Relaxed structures: amorphous Ge36As29Te35

A learned potential made each cell by melting and quenching, and DFT then relaxed it at 0 K.

A cell of the glass, with its volume free (As28Ge35Te34), relaxed in r2SCAN+rVV10:
97
Lattice="14.1107 0 0 0 14.1107 0 0 0 14.1107" pbc="T T T"
Ge 13.387 8.192 0.09
Te 2.761 8.976 0.189
As 9.691 14.014 0.243
As 2.836 4.896 0.273
As 13.227 10.677 0.263
Te 4.631 1.39 0.526
Ge 13.654 4.447 0.6
Te 6.823 7.96 0.562
Ge 5.081 3.965 0.923
Te 2.23 13.251 1.063
Te 11.213 3.588 1.219
As 8.417 1.678 1.327
As 1.439 3.038 1.27
Ge 1.303 10.878 1.293
Ge 7.179 11.816 1.387
Ge 6.578 0.177 1.882
As 13.967 6.567 1.92
Ge 11.148 13.539 2.135
As 11.775 11.175 2.159
As 2.3 6.233 2.324
As 5.246 11.47 3.062
Te 12.42 1.358 3.372
Te 10.969 8.368 3.365
As 1.411 4.16 3.518
Te 5.508 4.405 3.462
Ge 11.504 5.744 3.545
Te 4.763 8.923 3.578
Ge 3.127 12.972 3.624
Te 1.48 10.66 3.972
Te 9.538 12.763 4.099
As 3.44 2.938 4.279
Ge 13.032 11.345 4.298
Te 8.984 4.966 4.44
Te 6.131 0.71 4.497
Ge 8.867 1.262 4.576
Ge 6.671 12.217 5.035
Ge 12.767 13.653 5.282
As 13.918 7.935 5.459
Te 8.237 9.421 5.649
As 11.978 9.443 5.568
As 12.805 5.773 5.686
Te 3.227 6.477 5.827
Te 0.888 0.826 6.007
Ge 5.682 9.275 6.028
Ge 8.556 6.836 6.143
Ge 3.852 4.024 6.534
Te 4.637 11.564 6.819
Te 12.666 2.7 7.088
Ge 10.892 6.393 7.1
Ge 11.513 0.351 7.346
Te 8.859 0.885 7.401
Ge 6.332 3.711 7.396
Ge 5.054 7.379 7.432
As 0.632 7.59 7.762
Te 4.414 0.637 7.905
As 7.039 6.075 7.913
As 13.648 11.394 7.897
As 8.685 12.407 8.082
Te 1.816 3.803 8.307
Te 10.355 4.103 8.333
As 1.286 9.799 8.601
Ge 1.933 1.012 8.661
Ge 6.354 12.065 8.854
As 11.453 10.736 8.968
Te 12.543 7.088 9.239
As 0.308 13.122 9.507
Te 3.717 7.612 9.632
As 12.261 0.222 9.735
As 7.016 9.858 9.83
Te 5.74 3.57 10.107
Te 3.411 11.648 10.448
As 8.96 13.222 10.441
Ge 5.159 13.795 10.422
Ge 3.074 4.138 10.746
Te 8.52 6.815 10.734
As 12.091 9.192 10.731
As 11.261 12.376 10.823
Ge 0.398 9.807 10.95
Ge 14.02 2.23 11.052
Ge 10.927 5.066 11.076
Ge 4.981 9.431 11.168
Te 2.56 1.54 11.44
Te 9.68 2.605 11.48
Ge 7.859 11.329 11.63
Ge 6.368 5.606 11.803
Ge 1.036 12.13 11.829
Te 13.831 4.727 12.109
As 1.103 7.953 12.497
Ge 4.905 7.438 12.872
Te 13.371 0.627 13.119
Ge 7.253 1.973 13.099
Ge 8.913 7.998 13.09
Te 9.728 10.425 13.2
Te 5.842 12.01 13.157
Ge 11.082 1.708 13.483
As 7.2 4.401 13.816
Te 11.099 6.807 13.924

A cell of the glass, with its volume free (As30Ge37Te36), relaxed in r2SCAN+rVV10:
103
Lattice="14.3666 0 0 0 14.3666 0 0 0 14.3666" pbc="T T T"
As 11.988 12.757 0.345
As 13.755 1.861 0.371
Ge 13.67 4.77 0.522
Te 2.571 10.174 0.529
As 2.318 7.098 0.974
Te 13.526 7.843 1.015
Te 2.04 4.412 1.139
Te 9.441 12.927 1.068
As 4.657 13.118 1.087
As 4.815 6.931 1.239
Ge 5.043 9.408 1.152
Ge 10.977 8.589 1.343
As 3.417 0.826 1.404
Ge 8.57 9.732 1.726
Ge 4.963 3.046 1.854
Te 10.806 4.252 1.887
Te 7.384 1.755 1.974
Ge 13.576 0.853 2.62
Ge 10.566 6.667 2.857
Ge 6.08 14.039 2.911
Te 8.023 7.334 3.029
Ge 1.423 10.241 2.981
Te 14.058 12.57 2.974
Ge 0.12 7.92 3.537
Ge 5.307 10.239 3.477
Ge 2.646 14.035 3.611
As 4.992 6.444 3.74
Te 11.218 10.103 3.738
Te 7.397 11.86 3.692
As 11.42 0.861 3.824
Te 1.169 2.005 3.984
As 0.057 5.269 4.027
Ge 11.13 3.283 4.287
Ge 4.847 2.636 4.394
As 2.767 7.284 4.395
As 3.229 11.006 4.539
As 4.724 0.265 4.909
As 5.895 8.408 5.055
Ge 8.775 9.41 5.09
Ge 11.497 6.782 5.18
As 12.9 8.797 5.314
Te 9.051 4.382 5.494
As 13.743 12.513 5.646
As 12.699 4.664 5.673
Ge 6.833 3.132 5.827
Ge 1.781 5.569 5.792
As 12.302 0.153 5.991
As 3.598 8.946 5.977
Ge 3.605 3.859 6.261
Ge 0.059 1.421 6.365
As 1.433 13.734 6.532
Te 7.826 0.844 6.826
Te 9.597 7.548 6.946
Te 9.883 11.633 6.902
As 5.69 5.042 6.97
Te 5.673 11.46 7.232
Te 0.267 6.795 7.643
As 1.743 10.402 7.884
Te 2.908 2.218 8.129
As 9.974 1.519 8.238
Ge 0.357 3.171 8.186
Ge 11.068 9.507 8.252
Ge 5.643 0.221 8.642
Ge 7.909 11.54 8.623
As 4.158 7.603 8.973
Ge 0.951 13.613 8.96
As 9.268 3.735 9.128
Te 11.616 5.098 9.06
Ge 1.825 8.316 9.134
Ge 3.804 11.165 9.137
Te 14.079 11.352 9.302
Ge 5.702 4.61 9.368
Te 13.8 1.194 9.791
As 3.503 5.431 10.067
Te 8.919 9.542 10.149
Te 7.48 6.351 10.174
As 7.224 13.283 10.192
Ge 9.183 0.351 10.287
Te 6.452 2.326 10.321
Te 3.205 13.345 10.432
Te 11.219 13.081 10.518
Te 4.849 9.39 10.793
Ge 12.68 6.996 10.876
As 10.53 3.497 11.248
Te 0.95 8.908 11.566
Ge 9.768 11.401 11.874
Te 2.404 2.196 11.963
Ge 9.018 5.308 12.086
Te 14.327 5.113 12.159
As 4.184 5.993 12.311
Te 9.29 1.436 12.715
Te 10.613 7.305 12.689
Ge 1.944 6.775 12.841
As 12.656 0.181 13.07
Te 0.497 13.04 13.1
Te 5.921 13.434 13.106
Te 11.858 10.573 13.218
Ge 6.672 2.276 13.424
Ge 3.946 3.763 13.521
Ge 7.912 11.785 13.591
Ge 1.578 0.908 14.023
Te 7.484 4.834 14.085
As 7.092 9.472 14.061

A cell of the glass, with its volume free (As28Ge35Te34), relaxed in r2SCAN+rVV10:
97
Lattice="14.0958 0 0 0 14.0958 0 0 0 14.0958" pbc="T T T"
As 10.385 10.173 0.321
As 4.425 1.089 0.525
Te 9.34 13.8 0.505
Ge 12.697 13.586 0.587
Ge 12.75 5.341 0.796
Te 6.327 11.369 0.838
As 10.238 5.965 0.947
Ge 6.895 8.759 0.881
Ge 4.21 3.54 1.022
As 9.821 3.545 1.018
Te 13.752 7.833 1.1
Te 1.133 0.234 1.448
Ge 5.494 6.744 1.533
Ge 7.493 4.024 1.682
Ge 0.046 2.792 1.786
As 9.166 8.762 1.947
Te 3.342 11.198 2.201
As 3.246 6.468 2.64
Ge 5.135 13.081 2.794
Te 6.883 1.756 2.918
As 4.069 4.231 3.391
Te 7.226 5.98 3.435
As 9.053 10.816 3.431
Ge 10.424 3.419 3.459
Ge 0.319 9.845 3.522
Ge 1.901 3.054 3.56
As 13.34 5.878 3.819
Te 12.359 1.657 3.929
Ge 2.675 10.065 4.475
As 10.986 5.593 4.55
Te 13.272 12.059 4.584
Te 2.591 0.758 4.746
As 7.059 10.014 4.674
As 8.456 2.63 4.839
Te 4.007 7.746 4.832
As 10.639 9.469 4.864
As 5.85 12.117 5.047
As 9.346 0.339 5.296
Te 13.831 7.979 5.387
Te 0.951 4.566 5.54
Ge 13.133 2.877 6.164
As 11.353 11.398 6.222
Ge 8.676 9.033 6.338
Ge 7.174 13.785 6.324
Ge 3.81 11.401 6.373
Ge 11.379 4.509 6.753
Te 4.385 5.012 6.84
Te 8.021 6.534 6.886
Ge 2.308 1.399 7.267
As 10.498 1.036 7.392
Te 6.172 1.829 7.459
Te 0.954 10.78 7.616
Te 13.848 1.063 7.829
As 9.482 3.29 7.757
Te 4.923 9.488 7.843
Ge 2.789 6.842 8.135
Ge 12.377 10.268 8.272
Ge 13.566 7.969 8.353
Te 7.457 12.256 8.41
Ge 3.301 3.364 8.515
Te 3.203 13.325 8.545
As 11.981 5.908 8.698
Ge 9.734 6.946 8.788
Te 9.348 9.575 8.869
Te 1.175 4.708 9.229
Ge 9.35 13.863 9.209
As 12.579 12.428 9.574
Ge 5.29 0.63 9.663
Ge 10.687 3.63 10.055
Ge 1.644 10.286 10.093
As 4.133 10.646 10.196
Te 4.434 6.507 10.373
As 0.475 8.225 10.747
As 10.472 12.356 10.844
Te 8.66 1.675 10.912
Te 4.51 2.829 10.89
Te 8.798 5.538 10.883
Ge 1.946 0.114 11.052
Ge 0.425 12.174 11.108
Ge 4.667 8.741 11.706
Ge 2.025 6.362 11.786
As 6.127 13.515 11.758
Te 12.869 5.303 12.149
Ge 10.442 0.26 12.304
As 10.811 8.897 12.313
Te 7.234 8.721 12.361
Te 3.713 12.644 12.487
Te 12.768 1.282 12.638
Ge 10.604 6.454 12.685
Ge 13.251 8.878 12.811
As 6.137 1.53 12.96
Ge 2.26 1.384 13.363
As 8.561 11.581 13.398
Te 14.086 11.329 13.54
Te 3.107 8.322 13.674
Te 1.872 4.039 13.976
As 5.976 4.878 13.995

A cell of the glass, with its volume free (As30Ge37Te36), relaxed in r2SCAN+rVV10:
103
Lattice="14.4168 0 0 0 14.4168 0 0 0 14.4168" pbc="T T T"
Ge 2.253 1.069 0.061
Ge 9.279 1.927 0.114
Ge 13.586 3.614 0.135
As 1.338 11.719 0.069
Ge 8.39 14.059 0.5
Te 10.776 12.909 0.851
As 13.59 11.147 1.083
Te 14.363 1.167 1.42
Te 3.831 13.885 1.417
As 4.092 6.487 1.693
Ge 13.611 8.749 1.702
Te 7.469 10.901 1.688
Ge 9.062 6.225 1.915
Ge 4.874 1.971 2.118
Te 9.685 3.438 2.229
Ge 12.234 4.202 2.278
As 11.365 8.813 2.679
Te 2.914 10.045 2.723
Te 5.8 4.848 2.765
Te 1.902 5.828 3.038
As 7.262 8.667 3.065
Te 7.035 0.957 3.323
Ge 1.006 8.287 3.329
Ge 4.772 8.283 3.278
Te 14.341 11.848 3.528
Te 11.228 6.367 3.648
As 12.194 0.927 3.774
Ge 5.597 13.221 3.834
Te 3.027 2.083 4.294
As 13.147 3.158 4.342
Ge 11.78 12.189 4.36
Ge 11.952 9.735 4.921
As 10.149 1.296 5.115
Ge 14.184 0.033 5.2
Ge 5.223 5.324 5.325
Ge 7.728 9.606 5.331
Te 8.013 12.256 5.301
As 4.113 7.572 5.526
Ge 4.283 0.12 5.607
Te 14.098 8.258 5.603
As 11.113 3.498 5.727
Te 7.754 5.902 5.707
Te 9.95 8.733 6.43
As 3.065 11.016 6.432
Ge 3.784 3.569 6.542
As 2.321 13.349 6.642
Ge 5.926 8.68 6.774
Te 12.691 12.853 6.869
Ge 10.587 0.04 7.188
Te 0.352 1.997 7.212
Te 5.527 1.684 7.307
Te 1.844 6.137 7.686
Ge 12.38 3.111 7.818
As 1.124 10.377 7.835
As 8.535 13.172 7.814
As 7.282 7.008 8.04
Te 5.071 10.802 8.111
Ge 12.611 5.604 8.264
As 9.043 2.875 8.364
Te 5.391 5.378 8.826
Te 12.339 8.889 8.788
Te 10.004 5.299 8.885
As 9.985 11.443 8.898
As 11.006 1.516 9.105
As 1.938 8.381 9.056
As 2.534 13.842 9.063
As 0.205 0.341 9.277
Ge 1.729 11.646 9.882
As 2.762 2.833 9.981
Te 7.983 10.012 9.992
Ge 1.89 5.126 10.125
Ge 14.19 8.131 10.343
Ge 4.25 8.382 10.293
Te 6.911 0.5 10.651
As 8.342 2.746 10.741
Te 13.747 5.464 10.796
As 13.874 11.731 10.822
As 9.583 8.028 11.022
Te 10.663 12.853 11.036
As 0.75 1.946 11.12
Ge 6.433 4.39 11.064
Ge 3.163 10.344 11.437
Ge 4.336 3.04 11.902
Ge 7.851 6.393 11.862
Te 2.959 6.603 11.969
As 1.975 0.126 12.221
As 13.913 9.678 12.218
Ge 7.295 11.368 12.208
Ge 8.515 13.554 12.336
Te 4.819 12.107 12.415
Te 10.216 5.287 12.49
Ge 0.099 13.059 12.787
Ge 5.52 1.084 12.966
Te 11.618 2.135 13.115
As 10.287 9.169 13.123
As 1.701 9.607 13.299
Te 6.5 7.543 13.806
Te 7.069 3.165 13.87
Ge 8.005 9.671 13.856
Te 2.835 3.63 14.054
Ge 12.704 14.3 14.094
Te 13.313 6.925 14.261
Ge 10.646 7.038 14.406

A cell of the glass, with its volume free (As28Ge35Te34), relaxed in r2SCAN+rVV10:
97
Lattice="14.0298 0 0 0 14.0298 0 0 0 14.0298" pbc="T T T"
Te 3.813 2.201 0.062
Ge 7.127 6.244 0.081
Te 2.177 5.953 0.257
Ge 6.202 3.079 0.418
As 9.027 7.699 0.569
Te 7.657 1.133 1.276
Ge 10.114 5.724 1.642
Te 11.48 2.23 1.822
Ge 13.289 4.123 1.791
As 2.622 9.509 1.931
Ge 3.309 4.054 2.043
As 6.315 4.998 2.04
As 13.19 7.955 2.224
Te 0.351 12.403 2.202
Te 10.212 12.611 2.194
Te 4.318 12.607 2.339
Ge 1.534 7.355 2.38
Te 4.96 8.585 2.561
Te 1.135 2.718 2.945
Ge 6.281 10.895 2.93
As 8.537 4.252 2.965
Ge 5.938 0.44 3.137
As 12.11 5.941 3.211
Ge 12.235 11.577 3.456
Ge 1.372 10.579 3.811
As 4.755 2.368 4.112
As 7.775 7.996 4.098
As 10.005 9.051 4.069
As 13.202 9.401 4.236
Ge 13.066 0.708 4.261
Te 2.71 6.194 4.429
As 7.736 13.63 4.577
Ge 8.176 5.744 4.89
As 8.551 1.814 5.276
Ge 0.494 4.431 5.312
Ge 3.129 1.265 5.664
Ge 11.63 7.573 5.656
As 2.284 11.955 5.695
As 1.01 0.025 5.751
Te 5.412 10.655 5.755
Te 11.983 12.717 5.79
Ge 6.357 2.651 5.997
As 9.483 10.492 6.038
Te 12.274 2.605 6.085
Ge 1.685 8.081 6.227
Te 6.068 5.23 6.286
Ge 7.454 9.094 6.253
Ge 6.383 13.036 6.517
Te 10.099 5.407 6.698
Te 2.236 3.284 7.174
Te 13.739 6.52 7.227
Ge 9.908 0.841 7.273
As 4.3 14.021 7.441
As 3.51 7.461 7.948
Te 1.192 10.952 7.886
Te 10.923 9.323 7.952
Ge 0.125 1.537 8.068
As 5.418 2.03 8.198
As 8.221 12.9 8.177
As 6.974 7.792 8.313
Ge 9.384 7.227 8.546
Ge 3.312 9.726 8.984
As 5.299 11.267 9.2
Ge 7.261 0.819 9.29
Te 9.25 2.508 9.426
Te 12.125 13.465 9.417
As 7.314 9.912 9.58
Te 1.867 6.328 9.667
Te 1.973 0.442 9.981
Te 13.286 3.415 9.958
Ge 9.874 12.15 10.406
Ge 5.606 5.712 10.688
As 10.056 6.214 10.707
As 12.923 9.285 10.676
As 12.503 6.819 10.772
Ge 11.495 1.438 11.2
Te 3.306 4.351 11.152
Ge 0.252 12.742 11.163
Te 2.53 9.099 11.39
Te 5.842 0.628 11.525
Ge 1.105 2.459 11.62
Ge 5.296 12.101 11.586
Ge 10.811 10.1 11.679
Ge 7.15 8.998 11.829
Ge 9.422 8.085 12.163
Te 7.357 4.229 12.264
Te 9.528 13.767 12.523
Te 2.927 11.649 12.613
Te 5.185 7.487 12.796
As 13.722 9.221 13.084
Te 13.607 0.485 13.221
As 12.51 7.022 13.256
Te 7.102 11.133 13.271
Ge 13.854 4.841 13.45
Te 10.515 3.88 13.8
Ge 11.536 12.8 13.925
As 11.652 10.312 13.973

A cell of the glass, with its volume free (As30Ge37Te36), relaxed in r2SCAN+rVV10:
103
Lattice="14.3955 0 0 0 14.3955 0 0 0 14.3955" pbc="T T T"
Ge 7.58 7.602 0.321
Te 2.625 9.52 0.283
As 10.831 1.098 0.377
Te 0.361 6.347 0.696
Ge 0.092 8.916 0.796
As 7.437 10.144 0.757
Ge 4.941 1.922 0.999
Te 4.224 4.475 0.988
Te 14.242 2.035 1.096
Te 8.663 14.35 1.367
As 0.591 12.508 1.67
Ge 7.307 2.284 1.759
As 4.814 12.761 2.033
Ge 2.758 11.391 2.116
Te 10.389 7.672 2.409
Te 10.982 11.764 2.431
Ge 1.222 0.324 2.593
Ge 3.695 0.538 2.584
Ge 9.11 9.938 2.552
As 5.644 7.8 2.783
Ge 12.352 0.865 2.947
As 8.036 4.713 2.95
Ge 1.553 6.445 3.027
Ge 5.628 5.325 3.053
Te 11.317 3.383 3.263
Te 13.945 9.569 3.277
As 1.941 4.068 3.359
Ge 3.357 8.112 3.774
Ge 8.933 6.575 4.314
Te 7.095 1.088 4.394
As 2.521 10.371 4.374
Ge 4.531 1.746 4.601
As 14.311 0.668 4.655
Te 14.074 7.136 4.685
Ge 4.285 4.248 4.87
As 6.961 7.988 4.888
As 8.361 9.986 4.898
As 14.366 12.602 4.887
Te 6.676 11.976 4.972
Ge 8.043 3.474 5.09
Te 10.172 13.695 5.183
Te 0.384 4.09 5.51
As 10.441 3.412 5.762
Ge 4.509 10.852 5.999
As 10.605 5.885 6.056
Ge 12.194 12.265 6.055
Te 3.435 7.198 6.268
Te 11.626 9.753 6.473
Ge 2.653 3.688 6.728
Te 6.361 4.544 6.707
Te 3.397 1.151 6.862
As 1.112 12.691 7.078
As 5.29 8.781 7.234
Te 1.09 10.09 7.464
As 7.4 0.536 7.713
As 9.485 13.643 7.757
Te 12.804 1.318 7.884
As 8.126 11.539 7.987
Te 4.234 12.431 8.144
Ge 13.295 13.15 8.074
Ge 9.926 5.6 8.496
Ge 14.259 7.157 8.738
Te 7.683 7.161 8.776
Te 8.649 2.637 8.918
As 2.3 4.736 8.962
As 14.252 4.635 9.125
Ge 11.412 9.988 9.064
As 6.562 13.035 9.22
As 4.069 8.897 9.409
Te 11.722 7.448 9.78
As 5.518 3.198 10.042
Ge 2.059 10.432 9.955
As 9.418 11.031 10.08
Te 1.898 0.707 10.212
As 11.954 1.044 10.339
Te 13.057 11.743 10.258
Ge 3.147 3.04 10.557
Ge 3.35 6.626 10.571
Ge 8.155 8.999 10.646
As 10.878 3.257 10.879
Te 1.017 7.979 11.077
Ge 5.737 9.371 11.221
Ge 7.114 5.643 11.289
Ge 14.132 1.543 11.384
Te 8.259 0.326 11.461
Ge 14.299 3.977 11.501
Ge 6.182 2.026 12.003
Te 4.539 11.597 12.013
Te 9.2 7.434 12.496
Te 2.196 4.344 12.635
Ge 9.727 2.16 12.761
Te 5.369 7.308 12.861
Te 12.291 4.589 12.963
As 4.389 0.917 13.216
As 11.602 13.755 13.183
Te 12.676 9.578 13.362
As 8.88 10.959 13.355
Ge 13.89 0.312 13.48
Te 7.731 3.697 13.57
Te 1.316 12.903 13.559
Ge 7.793 13.157 13.577
Ge 5.344 13.138 13.977
Ge 11.18 11.537 14.281
